Relaxed structures from a DFT study of gaseous MoH2; name: molybdenum dihydride

They can include metastable forms and fragments. An ion may have rearranged or come apart. Learned potentials proposed many of the starting structures.

The neutral form of MoH2 (2 H and 1 Mo atoms, quintet), relaxed in ωB97X-D3(BJ):
3
pbc="F F F"
Mo -0.412 0.38 -0.355
H -0.57 -1.31 -0.12
H 0.982 0.929 0.475

The cation of MoH2 (2 H and 1 Mo atoms, charge +1, sextet), relaxed in ωB97X-D3(BJ):
3
pbc="F F F"
Mo -0.888 0.787 -0.74
H 0.233 -0.706 0.29
H 0.655 -0.081 0.45

The anion of MoH2 (2 H and 1 Mo atoms, charge -1, sextet), relaxed in ωB97X-D3(BJ):
3
pbc="F F F"
Mo 0.002 -0.003 0.003
H -1.06 -1.531 -0.384
H 1.058 1.534 0.381
